Relaxed structures: C2/m Pt3Si(110) on P21/c ZrO2(110)

3 cells of Pt3Si(110) on 2 of ZrO2(110), with [001] along [001]; the film is strained by +2.6% and −3.1% in the plane and +0.1% along its normal. The learned potential PET-MAD placed the film on the substrate, for up to three pairs of terminations. DFT then relaxed up to 6 Å on each side of the interface, with the rest of the substrate held and the rest of the film rigid, and the same atoms of each slab alone.

The interface (80 O, 54 Pt, 18 Si and 40 Zr atoms), relaxed in r2SCAN+rVV10:
192
Lattice="5.3182 0 0 -1.6613 14.559 0 0 0 44.8" pbc="T T F"
O 2.781 4.173 7.163
O 0.261 4.269 7.218
O -0.569 11.549 7.218
O 1.95 11.453 7.163
O 3.083 7.166 7.293
O 2.252 14.445 7.293
O 1.305 0.494 7.499
Zr 1.434 2.585 7.536
O 0.474 7.774 7.499
Zr 0.604 9.865 7.536
Zr 1.537 5.926 7.663
Zr 0.707 13.206 7.663
O -0.242 2.266 8.657
O -1.073 9.546 8.657
Zr 4.104 4.085 8.79
Zr 3.273 11.365 8.79
Zr 4.939 0.221 8.944
Zr 4.108 7.501 8.944
O 2.435 2.708 9.187
O 1.604 9.987 9.187
O 0.057 5.817 9.253
O -0.774 13.097 9.253
O 2.694 5.721 9.369
O 1.864 13.001 9.369
O 3.739 0.65 10.717
O 2.908 7.93 10.717
O 1.086 0.74 10.798
O 0.255 8.019 10.798
O 4.097 3.644 10.887
O 3.266 10.924 10.887
Zr 1.443 6.253 11.028
Zr 0.613 13.533 11.028
Zr 2.371 2.401 11.232
Zr 1.54 9.68 11.232
O 1.438 4.216 11.472
O 0.607 11.496 11.472
O -0.305 5.966 12.201
O -1.136 13.246 12.201
Zr 4.959 0.512 12.509
Zr 4.128 7.791 12.509
Zr -0.304 3.964 12.702
Zr -1.135 11.244 12.702
O 2.354 6.591 12.808
O 1.523 13.871 12.808
O 0.927 2.185 12.917
O 0.097 9.465 12.917
O 3.587 2.24 12.97
O 2.756 9.519 12.97
O 3.727 4.419 14.363
O 1.068 4.474 14.416
O 2.897 11.699 14.363
O 0.238 11.753 14.416
O 4.96 0.068 14.525
O 4.129 7.347 14.525
Zr 2.3 2.695 14.631
Zr 1.469 9.974 14.631
Zr 2.355 6.147 14.824
Zr 1.524 13.427 14.824
O 2.301 0.693 15.132
O 1.47 7.972 15.132
O 0.525 2.43 15.839
O -0.305 9.709 15.839
Zr -0.359 4.255 16.148
Zr -1.19 11.535 16.148
Zr 0.526 0.428 16.34
Zr -0.304 7.708 16.34
O 3.184 3.055 16.447
O 2.354 10.335 16.447
O 0.927 5.928 16.555
O 3.587 5.983 16.608
O 0.097 13.208 16.555
O 2.756 13.263 16.608
O 4.558 0.883 18.001
O 3.727 8.162 18.001
O 1.899 0.938 18.055
O 1.068 8.217 18.055
O -0.358 3.811 18.163
O -1.189 11.09 18.163
Zr 2.3 6.438 18.269
Zr 1.469 13.717 18.269
Zr 3.185 2.611 18.462
Zr 2.355 9.89 18.462
O 2.301 4.436 18.771
O 1.47 11.716 18.771
O -0.34 13.449 19.44
O 0.503 6.169 19.462
Zr 0.459 0.71 19.784
Zr -0.368 8.008 19.761
Zr 0.516 4.182 19.978
Zr -0.292 11.441 19.973
O 3.164 6.804 20.101
O 2.288 14.127 20.119
O 1.763 2.395 20.204
O 4.407 2.46 20.245
O 0.923 9.645 20.172
O 3.586 9.744 20.267
O 1.093 11.887 21.618
O 3.757 11.972 21.622
O 4.546 4.59 21.661
O 1.865 4.717 21.686
O 0.482 0.24 21.778
O -0.368 7.573 21.773
Zr 3.091 2.949 21.868
Zr 2.31 10.195 21.954
Zr 3.202 6.347 22.143
Zr 2.36 13.601 22.116
O 3.245 1.01 22.502
O 2.291 8.176 22.479
O 1.235 2.629 23.005
O 0.455 9.876 23.147
Zr -0.383 11.692 23.391
Zr 1.478 0.638 23.504
Zr 0.458 4.486 23.47
Zr 0.521 7.853 23.543
O 0.864 13.395 23.557
O 3.057 10.778 23.706
O 3.736 3.597 23.825
O 1.752 6.087 23.792
O 4.504 6.237 23.805
O 3.64 13.59 23.946
Si 3.368 3.546 25.465
Si 3.708 13.528 25.65
Pt 1.896 6.494 25.92
Pt 4.036 1.432 26.142
Pt 1.062 3.546 26.149
Pt 4.511 5.613 26.137
Pt 2.233 10.609 26.082
Pt -0.539 11.47 26.128
Pt 1.385 0.88 26.233
Pt 4.025 8.381 26.326
Pt 1.484 13.299 26.321
Si 1.038 8.607 26.399
Si 0.315 4.922 28.115
Si 3.286 9.845 28.122
Si 2.737 0.144 28.234
Pt 2.658 4.952 28.193
Pt 5.059 0.096 28.346
Pt 2.14 7.668 28.349
Pt 0.327 9.891 28.309
Pt 4.542 2.853 28.4
Pt -0.063 12.585 28.543
Pt 1.865 2.303 28.717
Pt -0.52 7.09 28.731
Pt 2.563 12.012 28.702
Pt 4.604 4.804 30.392
Pt 2.289 9.657 30.362
Pt -0.04 14.556 30.442
Pt 1.934 4.226 30.817
Pt -0.392 9.079 30.817
Pt 2.6 13.933 30.817
Pt 3.684 2.043 30.868
Si 0.701 2.122 30.87
Pt 1.358 6.896 30.868
Si 3.693 6.975 30.87
Pt -0.969 11.749 30.868
Si 1.366 11.828 30.87
Si 3.026 3.416 32.844
Pt 0.043 3.494 32.847
Si 0.7 8.269 32.844
Pt 3.035 8.347 32.847
Si 3.691 13.122 32.844
Pt 0.708 13.2 32.847
Pt 1.793 1.311 32.898
Pt -0.533 6.164 32.898
Pt 2.458 11.017 32.898
Pt 4.442 0.731 33.307
Pt 2.116 5.584 33.307
Pt -0.211 10.437 33.307
Pt 1.896 3.239 34.956
Pt -0.43 8.092 34.956
Pt 2.562 12.945 34.956
Pt 4.54 2.646 35.321
Pt 2.213 7.499 35.321
Pt -0.113 12.352 35.321
Pt 1.046 0.536 35.411
Pt 4.038 5.389 35.411
Pt 1.712 10.242 35.411
Si 3.367 0.551 35.521
Si 1.04 5.404 35.521
Si 4.032 10.257 35.521
Pt 2.76 1.971 37.438
Pt 0.434 6.824 37.438
Pt 3.426 11.677 37.438
Si 0.412 1.851 37.494
Pt 2.179 4.668 37.484
Si 3.403 6.704 37.494
Pt -0.147 9.521 37.484
Si 1.077 11.557 37.494
Pt 2.844 14.374 37.484
Pt -0.452 3.993 37.658
Pt 2.539 8.846 37.658
Pt 0.213 13.699 37.658

The strained slab of C2/m Pt3Si(110) alone (54 Pt and 18 Si atoms), relaxed in r2SCAN+rVV10:
72
Lattice="5.3182 0 0 -1.6613 14.559 0 0 0 25.6" pbc="T T F"
Pt 3.946 1.462 6.971
Pt 1.62 6.315 6.971
Pt -0.707 11.167 6.971
Pt 1.322 0.806 7.132
Pt 4.314 5.66 7.132
Pt 1.987 10.512 7.132
Pt 0.753 3.506 7.21
Si 3.101 3.622 7.15
Pt 3.744 8.359 7.21
Si 0.775 8.475 7.15
Pt 1.418 13.212 7.21
Si 3.767 13.328 7.15
Si 2.428 0.067 9.103
Si 0.102 4.92 9.103
Si 3.094 9.773 9.103
Pt 4.759 0.098 9.239
Pt 2.432 4.951 9.239
Pt 0.106 9.804 9.239
Pt 4.24 2.817 9.312
Pt 1.913 7.67 9.312
Pt -0.413 12.523 9.312
Pt 1.567 2.236 9.682
Pt -0.76 7.089 9.682
Pt 2.232 11.942 9.682
Pt 4.386 4.751 11.334
Pt 2.059 9.604 11.334
Pt -0.267 14.457 11.333
Pt 3.458 1.986 11.81
Si 0.475 2.065 11.813
Pt 1.708 4.17 11.76
Pt 1.131 6.839 11.81
Si 3.466 6.918 11.813
Pt -0.619 9.023 11.76
Pt -1.195 11.692 11.81
Si 1.14 11.771 11.813
Pt 2.373 13.876 11.76
Pt 1.567 1.254 13.84
Pt -0.183 3.437 13.79
Si 2.8 3.359 13.787
Pt 4.559 6.107 13.84
Si 0.473 8.212 13.787
Pt 2.808 8.29 13.79
Pt 2.232 10.961 13.84
Pt 0.482 13.143 13.79
Si 3.465 13.065 13.787
Pt 4.216 0.674 14.25
Pt 1.889 5.527 14.25
Pt -0.437 10.38 14.25
Pt 1.67 3.182 15.899
Pt -0.657 8.035 15.899
Pt 2.335 12.888 15.899
Pt 4.313 2.589 16.264
Pt 1.987 7.442 16.264
Pt -0.34 12.295 16.264
Pt 0.82 0.479 16.354
Pt 3.812 5.332 16.354
Pt 1.485 10.185 16.354
Si 3.141 0.494 16.464
Si 0.814 5.347 16.464
Si 3.806 10.2 16.464
Si 0.185 1.794 18.436
Pt 2.534 1.914 18.38
Pt 1.953 4.611 18.427
Si 3.177 6.647 18.436
Pt 0.208 6.767 18.38
Pt -0.374 9.464 18.427
Si 0.85 11.5 18.436
Pt 3.199 11.62 18.38
Pt 2.618 14.317 18.427
Pt 4.639 3.937 18.601
Pt 2.313 8.79 18.601
Pt -0.014 13.643 18.601

The interface (80 O, 54 Pt, 18 Si and 40 Zr atoms), relaxed in r2SCAN+rVV10:
192
Lattice="5.3182 0 0 -1.6613 14.559 0 0 0 44.8" pbc="T T F"
O 2.781 4.173 7.203
O 1.95 11.453 7.203
O 0.261 4.269 7.258
O 3.083 7.166 7.333
O -0.569 11.549 7.258
O 2.252 14.445 7.333
O 1.305 0.494 7.539
O 0.474 7.774 7.539
Zr 1.434 2.585 7.576
Zr 0.604 9.865 7.576
Zr 1.537 5.926 7.703
Zr 0.707 13.206 7.703
O -0.242 2.266 8.697
O -1.073 9.546 8.697
Zr 4.104 4.085 8.83
Zr 3.273 11.365 8.83
Zr 4.939 0.221 8.984
Zr 4.108 7.501 8.984
O 2.435 2.708 9.227
O 1.604 9.987 9.227
O 0.057 5.817 9.293
O -0.774 13.097 9.293
O 2.694 5.721 9.409
O 1.864 13.001 9.409
O 1.086 0.74 10.838
O 3.739 0.65 10.757
O 2.908 7.93 10.757
O 0.255 8.019 10.838
O 4.097 3.644 10.928
O 3.266 10.924 10.928
Zr 1.443 6.253 11.068
Zr 0.613 13.533 11.068
Zr 2.371 2.401 11.272
Zr 1.54 9.68 11.272
O 1.438 4.216 11.512
O 0.607 11.496 11.512
O -0.305 5.966 12.241
O -1.136 13.246 12.241
Zr 4.959 0.512 12.549
Zr 4.128 7.791 12.549
Zr -0.304 3.964 12.742
Zr -1.135 11.244 12.742
O 2.354 6.591 12.848
O 1.523 13.871 12.848
O 0.927 2.185 12.957
O 3.587 2.24 13.01
O 0.097 9.465 12.957
O 2.756 9.519 13.01
O 3.727 4.419 14.403
O 2.897 11.699 14.403
O 1.068 4.474 14.456
O 0.238 11.753 14.456
O 4.96 0.068 14.565
O 4.129 7.347 14.565
Zr 2.3 2.695 14.671
Zr 1.469 9.974 14.671
Zr 2.355 6.147 14.864
Zr 1.524 13.427 14.864
O 2.301 0.693 15.172
O 1.47 7.972 15.172
O 0.525 2.43 15.879
O -0.305 9.709 15.879
Zr -0.359 4.255 16.188
Zr -1.19 11.535 16.188
Zr 0.526 0.428 16.38
Zr -0.304 7.708 16.38
O 3.184 3.055 16.487
O 2.354 10.335 16.487
O 0.927 5.928 16.595
O 3.587 5.983 16.648
O 0.097 13.208 16.595
O 2.756 13.263 16.648
O 4.558 0.883 18.041
O 3.727 8.162 18.041
O 1.899 0.938 18.094
O 1.068 8.217 18.094
O -0.358 3.811 18.203
O -1.189 11.09 18.203
Zr 2.3 6.438 18.309
Zr 1.469 13.717 18.309
Zr 3.185 2.611 18.502
Zr 2.355 9.89 18.502
O 2.301 4.436 18.811
O 1.47 11.716 18.811
O 0.494 6.169 19.472
O -0.323 13.449 19.51
Zr 0.464 0.729 19.802
Zr -0.364 7.988 19.821
Zr 0.54 4.166 20.014
Zr -0.305 11.455 20.017
O 2.335 14.084 20.128
O 1.753 2.379 20.213
O 3.128 6.848 20.164
O 0.948 9.659 20.237
O 4.422 2.468 20.296
O 3.589 9.73 20.29
O 1.926 4.653 21.695
O 4.602 4.696 21.663
O 3.722 11.876 21.695
O 1.062 11.958 21.686
O 0.445 0.297 21.815
O -0.315 7.489 21.821
Zr 2.281 10.213 21.917
Zr 3.162 2.929 21.985
Zr 3.212 6.327 22.167
Zr 2.343 13.626 22.166
O 3.128 0.91 22.461
O 2.429 8.265 22.576
O 0.411 9.895 22.998
O 1.354 2.609 23.19
Zr 0.463 4.379 23.457
Zr -0.346 11.772 23.473
Zr 1.376 0.56 23.556
Zr 0.628 7.934 23.561
O 4.001 3.412 23.712
O 1.756 6.097 23.749
O 0.877 13.402 23.719
O 2.926 10.865 23.88
O 3.639 13.518 23.862
O 4.497 6.272 23.967
Si 2.498 10.988 25.508
Si 4.393 6.286 25.683
Pt 4.606 1.342 26.034
Pt 2.109 6.22 25.983
Pt 0.208 10.998 26.028
Pt 3.555 13.13 25.998
Pt 2.671 3.506 26.211
Pt 0.253 8.301 26.198
Pt -0.009 4.134 26.29
Si 1.537 1.421 26.375
Pt 2.958 8.871 26.428
Pt 0.931 13.792 26.363
Pt 3.418 11.217 27.996
Pt 0.361 6.346 28.165
Pt 2.923 1.535 28.257
Si 1.415 4.249 28.299
Pt 0.228 2.17 28.534
Pt 3.014 6.927 28.489
Si 4.254 9.038 28.482
Pt 0.765 11.843 28.548
Si 2.015 13.857 28.492
Pt -0.993 13.982 28.484
Pt 3.732 4.299 28.644
Pt 1.291 9.17 28.618
Pt 2.013 2.886 30.534
Pt -0.352 7.718 30.513
Pt 3.254 9.905 30.549
Si -0.309 12.647 30.537
Pt 2.702 12.582 30.519
Pt 2.571 0.161 30.591
Si 4.338 2.949 30.579
Pt 0.276 5.041 30.599
Si 1.99 7.791 30.551
Pt -0.075 0.761 30.976
Pt 2.917 5.614 30.976
Pt 0.591 10.467 30.976
Pt 0.125 3.131 32.665
Pt 3.117 7.984 32.665
Pt 0.79 12.837 32.665
Si 1.03 0.949 33.119
Pt 3.365 1.027 33.116
Pt 2.788 3.697 33.066
Si 4.022 5.802 33.119
Pt 1.038 5.88 33.116
Pt 0.462 8.55 33.066
Si 1.695 10.655 33.119
Pt 4.03 10.733 33.116
Pt 3.453 13.403 33.066
Pt 4.689 4.394 35.026
Pt 2.363 9.247 35.026
Pt 0.036 14.1 35.026
Pt -0.011 1.734 35.113
Pt 2.981 6.587 35.113
Pt 0.654 11.44 35.113
Si 1.677 4.601 35.324
Si -0.65 9.454 35.324
Si 2.342 14.307 35.324
Pt 2.634 2.445 35.475
Pt 0.308 7.298 35.475
Pt 3.299 12.151 35.475
Pt 2.701 0.488 37.436
Pt 3.013 4.736 37.35
Pt 0.374 5.341 37.436
Pt 0.687 9.589 37.35
Pt 3.366 10.194 37.436
Pt -1.64 14.442 37.35
Si 3.863 2.541 37.61
Pt 0.834 2.63 37.589
Si 1.536 7.394 37.61
Pt 3.826 7.483 37.589
Si -0.79 12.247 37.61
Pt 1.5 12.336 37.589

The strained slab of C2/m Pt3Si(110) alone (54 Pt and 18 Si atoms), relaxed in r2SCAN+rVV10:
72
Lattice="5.3182 0 0 -1.6613 14.559 0 0 0 25.6" pbc="T T F"
Pt 4.527 1.192 7.035
Si 1.497 1.3 6.989
Pt 2.2 6.046 7.036
Si 4.489 6.154 6.991
Pt -0.127 10.899 7.036
Si 2.162 11.007 6.99
Pt 2.643 3.354 7.164
Pt -0.001 3.963 7.243
Pt 0.317 8.207 7.166
Pt 2.991 8.817 7.246
Pt 3.308 13.061 7.165
Pt 0.664 13.669 7.245
Pt 2.729 1.369 9.143
Pt 0.403 6.221 9.145
Pt 3.394 11.076 9.144
Si 1.381 4.072 9.235
Si -0.948 8.928 9.24
Si 2.044 13.78 9.239
Pt 0.048 2.097 9.504
Pt 3.041 6.95 9.505
Pt 0.713 11.803 9.505
Pt 3.69 4.293 9.584
Pt 1.362 9.145 9.584
Pt -0.965 13.999 9.584
Pt 1.993 2.88 11.442
Pt -0.333 7.731 11.444
Pt 2.658 12.585 11.443
Si 4.324 2.928 11.533
Si 1.998 7.781 11.534
Si -0.329 12.634 11.534
Pt 2.576 0.17 11.602
Pt 0.25 5.023 11.603
Pt 3.242 9.875 11.602
Pt -0.077 0.731 11.95
Pt 2.915 5.584 11.95
Pt 0.589 10.437 11.95
Pt 0.123 3.101 13.638
Pt 3.115 7.954 13.638
Pt 0.788 12.807 13.638
Pt 2.786 3.667 14.039
Pt 0.46 8.52 14.039
Pt 3.451 13.373 14.039
Si 1.028 0.919 14.093
Pt 3.363 0.997 14.09
Si 4.02 5.772 14.093
Pt 1.036 5.85 14.09
Si 1.693 10.625 14.093
Pt 4.028 10.703 14.09
Pt 4.688 4.364 16
Pt 2.361 9.217 16
Pt 0.035 14.07 16
Pt -0.013 1.704 16.087
Pt 2.979 6.557 16.087
Pt 0.652 11.41 16.087
Si 1.675 4.572 16.297
Si -0.652 9.425 16.297
Si 2.34 14.277 16.297
Pt 2.632 2.415 16.448
Pt 0.306 7.268 16.448
Pt 3.297 12.121 16.448
Pt 3.011 4.706 18.324
Pt 0.685 9.559 18.324
Pt -1.642 14.412 18.324
Pt 2.699 0.459 18.41
Pt 0.372 5.312 18.41
Pt 3.364 10.165 18.41
Si 3.861 2.511 18.583
Pt 0.832 2.6 18.562
Si 1.534 7.364 18.583
Pt 3.824 7.453 18.562
Si -0.792 12.217 18.583
Pt 1.497 12.306 18.562
